Relaxed structures from a DFT study of SiCl4 adsorbed on Si-terminated NiSi2(111)

They can include metastable forms and reference structures, such as a clean host or a free molecule. Learned potentials proposed many of the starting structures, and made any amorphous part.

A slab (Cl4Ni36Si73), relaxed in rev-vdW-DF2 with the first 54 atoms held:
113
Lattice="11.5344 0 0 -5.7672 9.9891 0 0 0 30" pbc="T T F"
Si 0 2.22 6
Si 3.845 2.22 6
Si 7.69 2.22 6
Si -1.922 5.55 6
Si 1.922 5.55 6
Si 5.767 5.55 6
Si -3.845 8.879 6
Si 0 8.879 6
Si 3.845 8.879 6
Ni 1.922 1.11 6.785
Ni 5.767 1.11 6.785
Ni 9.612 1.11 6.785
Ni 0 4.44 6.785
Ni 3.845 4.44 6.785
Ni 7.69 4.44 6.785
Ni -1.922 7.769 6.785
Ni 1.922 7.769 6.785
Ni 5.767 7.769 6.785
Si 0 0 7.57
Si 3.845 0 7.57
Si 7.69 0 7.57
Si -1.922 3.33 7.57
Si 1.922 3.33 7.57
Si 5.767 3.33 7.57
Si -3.845 6.659 7.57
Si 0 6.659 7.57
Si 3.845 6.659 7.57
Si 1.922 1.11 9.139
Si 5.767 1.11 9.139
Si 9.612 1.11 9.139
Si 0 4.44 9.139
Si 3.845 4.44 9.139
Si 7.69 4.44 9.139
Si -1.922 7.769 9.139
Si 1.922 7.769 9.139
Si 5.767 7.769 9.139
Ni 0 0 9.924
Ni 3.845 0 9.924
Ni 7.69 0 9.924
Ni -1.922 3.33 9.924
Ni 1.922 3.33 9.924
Ni 5.767 3.33 9.924
Ni -3.845 6.659 9.924
Ni 0 6.659 9.924
Ni 3.845 6.659 9.924
Si 0 2.22 10.709
Si 3.845 2.22 10.709
Si 7.69 2.22 10.709
Si -1.922 5.55 10.709
Si 1.922 5.55 10.709
Si 5.767 5.55 10.709
Si -3.845 8.879 10.709
Si 0 8.879 10.709
Si 3.845 8.879 10.709
Si -1.889 3.31 12.272
Si 1.957 3.31 12.272
Si 5.801 3.31 12.271
Si -3.811 6.64 12.271
Si 0.034 6.64 12.272
Si 3.88 6.64 12.271
Si -5.733 9.969 12.271
Si -1.888 9.969 12.271
Si 1.957 9.969 12.271
Ni 0.037 2.197 13.063
Ni 3.882 2.198 13.064
Ni 7.726 2.198 13.064
Ni -1.887 5.529 13.063
Ni 1.96 5.529 13.063
Ni 5.804 5.528 13.066
Ni -3.808 8.858 13.066
Ni 0.037 8.858 13.064
Ni 3.882 8.858 13.066
Si 0.039 4.417 13.846
Si 1.962 1.087 13.851
Si 5.806 1.087 13.853
Si 9.651 1.087 13.851
Si 3.884 4.417 13.851
Si 7.729 4.417 13.851
Si -1.883 7.747 13.852
Si 1.962 7.747 13.852
Si 5.807 7.746 13.853
Si 0.055 2.186 15.441
Si 3.902 2.187 15.443
Si 7.743 2.187 15.443
Si -1.869 5.518 15.442
Si 1.98 5.518 15.442
Si 5.823 5.518 15.445
Si -3.79 8.847 15.445
Si 0.055 8.849 15.443
Si 3.9 8.847 15.445
Ni 0.056 4.407 16.149
Ni 1.978 1.077 16.158
Ni 5.823 1.078 16.16
Ni 9.667 1.077 16.158
Ni 3.901 4.407 16.158
Ni 7.745 4.407 16.158
Ni -1.867 7.737 16.158
Ni 1.978 7.737 16.158
Ni 5.823 7.737 16.16
Si -1.867 3.298 16.876
Si 1.978 3.297 16.876
Si 5.823 3.298 16.887
Si -3.79 6.627 16.887
Si 0.055 6.627 16.877
Si 3.9 6.627 16.887
Si -5.712 9.957 16.887
Si -1.867 9.957 16.887
Si 1.978 9.957 16.887
Cl 0.048 2.477 20.095
Cl -1.614 5.364 20.104
Cl 1.717 5.36 20.1
Si 0.051 4.399 20.777
Cl 0.054 4.394 22.811

A slab (Cl4Ni36Si73), relaxed in rev-vdW-DF2 with the first 54 atoms held:
113
Lattice="11.5344 0 0 -5.7672 9.9891 0 0 0 30" pbc="T T F"
Si 0 2.22 6
Si 3.845 2.22 6
Si 7.69 2.22 6
Si -1.922 5.55 6
Si 1.922 5.55 6
Si 5.767 5.55 6
Si -3.845 8.879 6
Si 0 8.879 6
Si 3.845 8.879 6
Ni 1.922 1.11 6.785
Ni 5.767 1.11 6.785
Ni 9.612 1.11 6.785
Ni 0 4.44 6.785
Ni 3.845 4.44 6.785
Ni 7.69 4.44 6.785
Ni -1.922 7.769 6.785
Ni 1.922 7.769 6.785
Ni 5.767 7.769 6.785
Si 0 0 7.57
Si 3.845 0 7.57
Si 7.69 0 7.57
Si -1.922 3.33 7.57
Si 1.922 3.33 7.57
Si 5.767 3.33 7.57
Si -3.845 6.659 7.57
Si 0 6.659 7.57
Si 3.845 6.659 7.57
Si 1.922 1.11 9.139
Si 5.767 1.11 9.139
Si 9.612 1.11 9.139
Si 0 4.44 9.139
Si 3.845 4.44 9.139
Si 7.69 4.44 9.139
Si -1.922 7.769 9.139
Si 1.922 7.769 9.139
Si 5.767 7.769 9.139
Ni 0 0 9.924
Ni 3.845 0 9.924
Ni 7.69 0 9.924
Ni -1.922 3.33 9.924
Ni 1.922 3.33 9.924
Ni 5.767 3.33 9.924
Ni -3.845 6.659 9.924
Ni 0 6.659 9.924
Ni 3.845 6.659 9.924
Si 0 2.22 10.709
Si 3.845 2.22 10.709
Si 7.69 2.22 10.709
Si -1.922 5.55 10.709
Si 1.922 5.55 10.709
Si 5.767 5.55 10.709
Si -3.845 8.879 10.709
Si 0 8.879 10.709
Si 3.845 8.879 10.709
Si -1.888 3.311 12.271
Si 1.957 3.31 12.27
Si 5.801 3.311 12.271
Si -3.811 6.64 12.272
Si 0.033 6.639 12.271
Si 3.88 6.639 12.271
Si -5.732 9.969 12.271
Si -1.889 9.969 12.271
Si 1.957 9.969 12.272
Ni 0.038 2.199 13.063
Ni 3.881 2.199 13.063
Ni 7.726 2.2 13.062
Ni -1.885 5.528 13.067
Ni 1.959 5.527 13.063
Ni 5.804 5.528 13.067
Ni -3.808 8.858 13.067
Ni 0.036 8.857 13.062
Ni 3.883 8.857 13.062
Si 5.806 1.088 13.846
Si 9.652 1.088 13.846
Si 1.962 7.746 13.846
Si 1.962 1.088 13.852
Si 0.04 4.417 13.852
Si 3.884 4.417 13.852
Si 7.729 4.417 13.855
Si -1.883 7.746 13.855
Si 5.807 7.746 13.854
Si 0.057 2.189 15.441
Si 3.899 2.189 15.442
Si 7.745 2.191 15.441
Si -1.867 5.518 15.448
Si 1.978 5.516 15.442
Si 5.823 5.518 15.448
Si -3.789 8.847 15.448
Si 0.053 8.846 15.441
Si 3.903 8.846 15.441
Ni 5.821 1.079 16.149
Ni 9.669 1.079 16.148
Ni 1.978 7.735 16.149
Ni 1.978 1.079 16.16
Ni 0.056 4.407 16.16
Ni 3.9 4.407 16.16
Ni 7.745 4.407 16.163
Ni -1.866 7.738 16.163
Ni 5.823 7.737 16.163
Si -1.865 3.295 16.886
Si 1.978 3.298 16.884
Si 5.821 3.295 16.886
Si -3.789 6.628 16.889
Si 0.059 6.628 16.886
Si 3.897 6.628 16.886
Si -5.713 9.96 16.886
Si -1.865 9.96 16.886
Si 1.978 9.957 16.86
Cl 7.757 1.893 20.136
Cl 0.326 8.997 20.14
Cl 3.658 8.998 20.128
Si 1.994 9.958 20.811
Cl 2.002 9.957 22.845

A slab (Cl4Ni36Si73), relaxed in rev-vdW-DF2 with the first 54 atoms held:
113
Lattice="11.5344 0 0 -5.7672 9.9891 0 0 0 30" pbc="T T F"
Si 0 2.22 6
Si 3.845 2.22 6
Si 7.69 2.22 6
Si -1.922 5.55 6
Si 1.922 5.55 6
Si 5.767 5.55 6
Si -3.845 8.879 6
Si 0 8.879 6
Si 3.845 8.879 6
Ni 1.922 1.11 6.785
Ni 5.767 1.11 6.785
Ni 9.612 1.11 6.785
Ni 0 4.44 6.785
Ni 3.845 4.44 6.785
Ni 7.69 4.44 6.785
Ni -1.922 7.769 6.785
Ni 1.922 7.769 6.785
Ni 5.767 7.769 6.785
Si 0 0 7.57
Si 3.845 0 7.57
Si 7.69 0 7.57
Si -1.922 3.33 7.57
Si 1.922 3.33 7.57
Si 5.767 3.33 7.57
Si -3.845 6.659 7.57
Si 0 6.659 7.57
Si 3.845 6.659 7.57
Si 1.922 1.11 9.139
Si 5.767 1.11 9.139
Si 9.612 1.11 9.139
Si 0 4.44 9.139
Si 3.845 4.44 9.139
Si 7.69 4.44 9.139
Si -1.922 7.769 9.139
Si 1.922 7.769 9.139
Si 5.767 7.769 9.139
Ni 0 0 9.924
Ni 3.845 0 9.924
Ni 7.69 0 9.924
Ni -1.922 3.33 9.924
Ni 1.922 3.33 9.924
Ni 5.767 3.33 9.924
Ni -3.845 6.659 9.924
Ni 0 6.659 9.924
Ni 3.845 6.659 9.924
Si 0 2.22 10.709
Si 3.845 2.22 10.709
Si 7.69 2.22 10.709
Si -1.922 5.55 10.709
Si 1.922 5.55 10.709
Si 5.767 5.55 10.709
Si -3.845 8.879 10.709
Si 0 8.879 10.709
Si 3.845 8.879 10.709
Si -1.888 3.31 12.272
Si 1.957 3.31 12.271
Si 5.801 3.31 12.272
Si -3.811 6.64 12.272
Si 0.035 6.64 12.271
Si 3.878 6.64 12.271
Si -5.733 9.969 12.271
Si -1.888 9.969 12.271
Si 1.956 9.969 12.271
Ni 0.037 2.198 13.064
Ni 3.881 2.198 13.064
Ni 7.726 2.197 13.063
Ni -1.885 5.529 13.063
Ni 1.959 5.528 13.066
Ni 5.803 5.529 13.063
Ni -3.808 8.858 13.064
Ni 0.037 8.858 13.066
Ni 3.881 8.858 13.066
Si 7.729 4.417 13.846
Si 1.962 1.087 13.853
Si 5.806 1.087 13.851
Si 9.651 1.087 13.851
Si 0.039 4.417 13.851
Si 3.884 4.417 13.851
Si -1.883 7.747 13.851
Si 1.962 7.747 13.853
Si 5.806 7.747 13.851
Si 0.057 2.187 15.443
Si 3.898 2.187 15.443
Si 7.745 2.186 15.441
Si -1.865 5.519 15.441
Si 1.978 5.518 15.445
Si 5.82 5.519 15.442
Si -3.79 8.849 15.443
Si 0.056 8.847 15.445
Si 3.899 8.847 15.445
Ni 7.745 4.407 16.149
Ni 1.978 1.078 16.16
Ni 5.822 1.078 16.158
Ni 9.668 1.077 16.158
Ni 0.056 4.407 16.158
Ni 3.9 4.408 16.158
Ni -1.867 7.738 16.158
Ni 1.978 7.737 16.16
Ni 5.822 7.738 16.158
Si -1.867 3.298 16.876
Si 1.978 3.298 16.887
Si 5.822 3.298 16.876
Si -3.79 6.627 16.876
Si 0.055 6.627 16.887
Si 3.9 6.628 16.887
Si -5.712 9.957 16.887
Si -1.867 9.957 16.887
Si 1.978 9.957 16.887
Cl 7.729 2.487 20.104
Cl -2.122 5.361 20.101
Cl 6.082 5.382 20.095
Si 7.74 4.412 20.777
Cl 7.736 4.416 22.811

A slab (Cl4Ni36Si73), relaxed in rev-vdW-DF2 with the first 54 atoms held:
113
Lattice="11.5344 0 0 -5.7672 9.9891 0 0 0 30" pbc="T T F"
Si 0 2.22 6
Si 3.845 2.22 6
Si 7.69 2.22 6
Si -1.922 5.55 6
Si 1.922 5.55 6
Si 5.767 5.55 6
Si -3.845 8.879 6
Si 0 8.879 6
Si 3.845 8.879 6
Ni 1.922 1.11 6.785
Ni 5.767 1.11 6.785
Ni 9.612 1.11 6.785
Ni 0 4.44 6.785
Ni 3.845 4.44 6.785
Ni 7.69 4.44 6.785
Ni -1.922 7.769 6.785
Ni 1.922 7.769 6.785
Ni 5.767 7.769 6.785
Si 0 0 7.57
Si 3.845 0 7.57
Si 7.69 0 7.57
Si -1.922 3.33 7.57
Si 1.922 3.33 7.57
Si 5.767 3.33 7.57
Si -3.845 6.659 7.57
Si 0 6.659 7.57
Si 3.845 6.659 7.57
Si 1.922 1.11 9.139
Si 5.767 1.11 9.139
Si 9.612 1.11 9.139
Si 0 4.44 9.139
Si 3.845 4.44 9.139
Si 7.69 4.44 9.139
Si -1.922 7.769 9.139
Si 1.922 7.769 9.139
Si 5.767 7.769 9.139
Ni 0 0 9.924
Ni 3.845 0 9.924
Ni 7.69 0 9.924
Ni -1.922 3.33 9.924
Ni 1.922 3.33 9.924
Ni 5.767 3.33 9.924
Ni -3.845 6.659 9.924
Ni 0 6.659 9.924
Ni 3.845 6.659 9.924
Si 0 2.22 10.709
Si 3.845 2.22 10.709
Si 7.69 2.22 10.709
Si -1.922 5.55 10.709
Si 1.922 5.55 10.709
Si 5.767 5.55 10.709
Si -3.845 8.879 10.709
Si 0 8.879 10.709
Si 3.845 8.879 10.709
Si -1.889 3.31 12.272
Si 1.957 3.31 12.272
Si 5.801 3.31 12.271
Si -3.811 6.64 12.271
Si 0.034 6.64 12.272
Si 3.88 6.64 12.271
Si -5.733 9.969 12.271
Si -1.888 9.969 12.271
Si 1.957 9.969 12.271
Ni 0.037 2.197 13.063
Ni 3.882 2.198 13.064
Ni 7.726 2.198 13.064
Ni -1.887 5.529 13.063
Ni 1.96 5.529 13.062
Ni 5.804 5.529 13.066
Ni -3.808 8.858 13.066
Ni 0.037 8.859 13.064
Ni 3.882 8.858 13.066
Si 0.039 4.417 13.847
Si 1.962 1.087 13.851
Si 5.806 1.087 13.853
Si 9.651 1.087 13.852
Si 3.884 4.417 13.851
Si 7.729 4.417 13.852
Si -1.883 7.747 13.851
Si 1.962 7.747 13.851
Si 5.806 7.747 13.853
Si 0.055 2.186 15.442
Si 3.902 2.187 15.443
Si 7.744 2.188 15.444
Si -1.869 5.519 15.442
Si 1.98 5.519 15.441
Si 5.823 5.519 15.445
Si -3.79 8.847 15.445
Si 0.055 8.849 15.443
Si 3.901 8.848 15.445
Ni 0.056 4.408 16.149
Ni 1.978 1.078 16.158
Ni 5.823 1.078 16.16
Ni 9.667 1.078 16.159
Ni 3.901 4.408 16.158
Ni 7.745 4.408 16.158
Ni -1.867 7.738 16.158
Ni 1.978 7.738 16.158
Ni 5.823 7.738 16.16
Si -1.867 3.298 16.877
Si 1.978 3.298 16.876
Si 5.822 3.299 16.887
Si -3.789 6.628 16.887
Si 0.055 6.628 16.876
Si 3.9 6.628 16.887
Si -5.712 9.958 16.887
Si -1.867 9.957 16.887
Si 1.978 9.957 16.887
Cl 0.067 2.499 20.108
Cl -1.601 5.381 20.101
Cl 1.729 5.386 20.094
Si 0.066 4.425 20.779
Cl 0.071 4.434 22.813
